Relaxed structures: Im-3m Ta(100) on I-42d AgGaTe2(101)

4 cells of Ta(100) on 1 of AgGaTe2(101), with [010] along [010]; the film is strained by +3.4% and −4.1% in the plane and +0.8% along its normal. The learned potential PET-MAD placed the film on the substrate, for up to three pairs of terminations. DFT then relaxed up to 6 Å on each side of the interface, with the rest of the substrate held and the rest of the film rigid, and the same atoms of each slab alone.

The interface (8 Ag, 8 Ga, 28 Ta and 16 Te atoms), relaxed in r2SCAN+rVV10:
60
Lattice="6.3196 0 0 3.1598 6.8112 0 0 0 46.08" pbc="T T F"
Te 1.66 1.263 7.135
Te 7.913 5.488 8.076
Ga 2.767 3.211 8.345
Ga 6.292 0.601 9.004
Te 4.864 2.736 9.767
Ag 6.461 4.957 10.383
Te 1.432 0.058 11.143
Ag 3.129 2.126 11.847
Te 7.9 4.276 12.661
Ga 3.16 6.293 13.262
Te 4.852 1.551 13.962
Ga 6.32 3.62 14.662
Te 4.74 5.638 15.262
Ag 3.16 0.948 16.061
Te 1.468 3.017 16.761
Ag 3.16 5.086 17.461
Te 4.74 0.396 18.26
Ga 6.32 2.414 18.86
Te 4.852 4.483 19.56
Ga 6.32 6.552 20.26
Te 1.58 1.758 20.861
Ag 3.16 3.879 21.66
Te 7.788 5.949 22.36
Ag 6.32 1.207 23.059
Te 4.55 3.238 23.976
Ga 6.463 5.017 24.451
Te 1.875 0.436 25.161
Ga 2.142 3.523 25.297
Ag 2.087 2.107 27.487
Ag 5.227 5.68 27.471
Te 5.239 2.292 27.564
Te 8.372 5.622 27.558
Ta 3.63 3.923 29.222
Ta 6.83 3.915 29.235
Ta 0.499 0.49 29.285
Ta 3.64 0.499 29.284
Ta 2.071 2.203 30.803
Ta 5.229 2.214 30.8
Ta 5.229 5.598 30.802
Ta 8.389 5.617 30.82
Ta 0.496 0.499 32.448
Ta 3.645 0.502 32.449
Ta 3.649 3.904 32.447
Ta 6.81 3.903 32.446
Ta 2.07 2.202 34.13
Ta 5.23 2.202 34.13
Ta 5.23 5.607 34.13
Ta 8.39 5.607 34.13
Ta 0.489 0.498 35.809
Ta 3.649 0.498 35.809
Ta 3.649 3.904 35.809
Ta 6.809 3.904 35.809
Ta 2.067 2.2 37.489
Ta 5.227 2.2 37.489
Ta 5.227 5.606 37.489
Ta 8.387 5.606 37.489
Ta 0.485 0.499 38.95
Ta 3.645 0.499 38.95
Ta 3.645 3.904 38.95
Ta 6.805 3.904 38.95

The slab of I-42d AgGaTe2(101) alone (8 Ag, 8 Ga and 16 Te atoms), relaxed in r2SCAN+rVV10:
32
Lattice="6.3196 0 0 3.1598 6.8112 0 0 0 34.56" pbc="T T F"
Te 1.66 1.263 6.691
Te 7.913 5.488 7.632
Ga 2.767 3.211 7.902
Ga 6.292 0.601 8.56
Te 4.864 2.736 9.323
Ag 6.461 4.957 9.939
Te 1.432 0.058 10.699
Ag 3.129 2.126 11.403
Te 7.9 4.276 12.217
Ga 3.16 6.293 12.818
Te 4.852 1.551 13.518
Ga 6.32 3.62 14.218
Te 4.74 5.638 14.818
Ag 3.16 0.948 15.617
Te 1.468 3.017 16.317
Ag 3.16 5.086 17.017
Te 4.74 0.396 17.816
Ga 6.32 2.414 18.416
Te 4.852 4.483 19.116
Ga 6.32 6.552 19.816
Te 1.58 1.758 20.417
Ag 3.16 3.879 21.216
Te 7.788 5.949 21.915
Ag 6.32 1.207 22.615
Te 4.75 3.329 23.427
Ga 6.328 5.339 24.021
Te 1.726 0.643 24.698
Ga 3.248 2.669 25.5
Te 8.041 4.809 25.961
Ag 5.968 0.594 26.453
Ag 6.176 3.433 27.186
Te 4.101 1.992 27.852

The strained slab of Im-3m Ta(100) alone (28 Ta atoms), relaxed in r2SCAN+rVV10:
28
Lattice="6.3196 0 0 3.1598 6.8112 0 0 0 23.04" pbc="T T F"
Ta 0.49 0.498 6.708
Ta 3.651 0.499 6.708
Ta 3.651 3.905 6.708
Ta 6.81 3.904 6.708
Ta 2.071 2.201 8.172
Ta 5.231 2.201 8.172
Ta 5.231 5.607 8.171
Ta 8.391 5.607 8.172
Ta 0.492 0.498 9.833
Ta 3.652 0.498 9.833
Ta 3.652 3.904 9.833
Ta 6.812 3.904 9.833
Ta 2.072 2.201 11.518
Ta 5.232 2.201 11.518
Ta 5.232 5.606 11.518
Ta 8.392 5.606 11.518
Ta 0.492 0.497 13.197
Ta 3.651 0.497 13.197
Ta 3.652 3.903 13.197
Ta 6.811 3.903 13.197
Ta 2.07 2.199 14.877
Ta 5.229 2.199 14.877
Ta 5.229 5.605 14.877
Ta 8.389 5.605 14.877
Ta 0.488 0.498 16.338
Ta 3.648 0.498 16.338
Ta 3.648 3.903 16.338
Ta 6.807 3.903 16.338

The interface (8 Ag, 8 Ga, 28 Ta and 16 Te atoms), relaxed in r2SCAN+rVV10:
60
Lattice="6.3196 0 0 3.1598 6.8112 0 0 0 46.08" pbc="T T F"
Te 4.111 4.024 6.977
Ag 6.155 2.561 7.701
Ag 5.965 5.405 8.406
Te 1.735 1.196 8.888
Ga 3.245 3.36 9.337
Te 8.049 5.393 10.152
Ga 6.334 0.698 10.83
Te 4.747 2.707 11.418
Ag 6.32 4.827 12.235
Te 1.468 0.085 12.935
Ag 3.16 2.155 13.635
Te 7.9 4.276 14.434
Ga 3.16 6.293 15.034
Te 4.852 1.551 15.734
Ga 6.32 3.62 16.434
Te 4.74 5.638 17.035
Ag 3.16 0.948 17.833
Te 1.468 3.017 18.533
Ag 3.16 5.086 19.233
Te 4.74 0.396 20.032
Ga 6.32 2.414 20.633
Te 4.852 4.483 21.332
Ga 6.32 6.552 22.032
Te 1.58 1.758 22.633
Ag 3.222 3.825 23.462
Te 7.798 5.925 24.074
Ag 6.141 1.351 24.728
Te 4.588 3.295 25.888
Ga 5.989 5.489 25.958
Te 1.736 0.829 26.907
Te 8.087 5.197 27.826
Ga 4.963 1.866 28.158
Ta 0.286 0.194 29.3
Ta 3.221 0.196 29.334
Ta 3.362 3.612 29.51
Ta 6.486 3.621 29.539
Ta 1.748 1.902 31.02
Ta 4.898 1.881 31.032
Ta 4.9 5.322 31.008
Ta 8.067 5.314 31.011
Ta 0.155 0.194 32.661
Ta 3.334 0.199 32.655
Ta 3.329 3.606 32.672
Ta 6.49 3.608 32.667
Ta 1.751 1.901 34.337
Ta 4.911 1.901 34.337
Ta 4.911 5.307 34.337
Ta 8.07 5.307 34.337
Ta 0.17 0.197 36.015
Ta 3.33 0.197 36.015
Ta 3.33 3.603 36.015
Ta 6.49 3.603 36.015
Ta 1.748 1.9 37.696
Ta 4.908 1.9 37.696
Ta 4.908 5.305 37.696
Ta 8.068 5.305 37.696
Ta 0.166 0.198 39.157
Ta 3.326 0.198 39.157
Ta 3.326 3.604 39.157
Ta 6.486 3.604 39.157

The slab of I-42d AgGaTe2(101) alone (8 Ag, 8 Ga and 16 Te atoms), relaxed in r2SCAN+rVV10:
32
Lattice="6.3196 0 0 3.1598 6.8112 0 0 0 34.56" pbc="T T F"
Te 4.111 4.024 6.692
Ag 6.155 2.561 7.416
Ag 5.965 5.405 8.122
Te 1.735 1.196 8.604
Ga 3.245 3.36 9.053
Te 8.049 5.393 9.868
Ga 6.334 0.698 10.545
Te 4.747 2.707 11.134
Ag 6.32 4.827 11.951
Te 1.468 0.085 12.65
Ag 3.16 2.155 13.35
Te 7.9 4.276 14.149
Ga 3.16 6.293 14.75
Te 4.852 1.551 15.45
Ga 6.32 3.62 16.149
Te 4.74 5.638 16.75
Ag 3.16 0.948 17.549
Te 1.468 3.017 18.249
Ag 3.16 5.086 18.949
Te 4.74 0.396 19.748
Ga 6.32 2.414 20.348
Te 4.852 4.483 21.048
Ga 6.32 6.552 21.748
Te 1.58 1.758 22.349
Ag 3.142 3.906 23.175
Te 7.754 5.977 23.863
Ag 6.479 1.066 24.632
Te 4.867 3.279 25.248
Ga 6.297 5.421 25.993
Ga 2.764 2.827 26.638
Te 1.616 0.541 26.918
Te 7.967 4.748 27.863
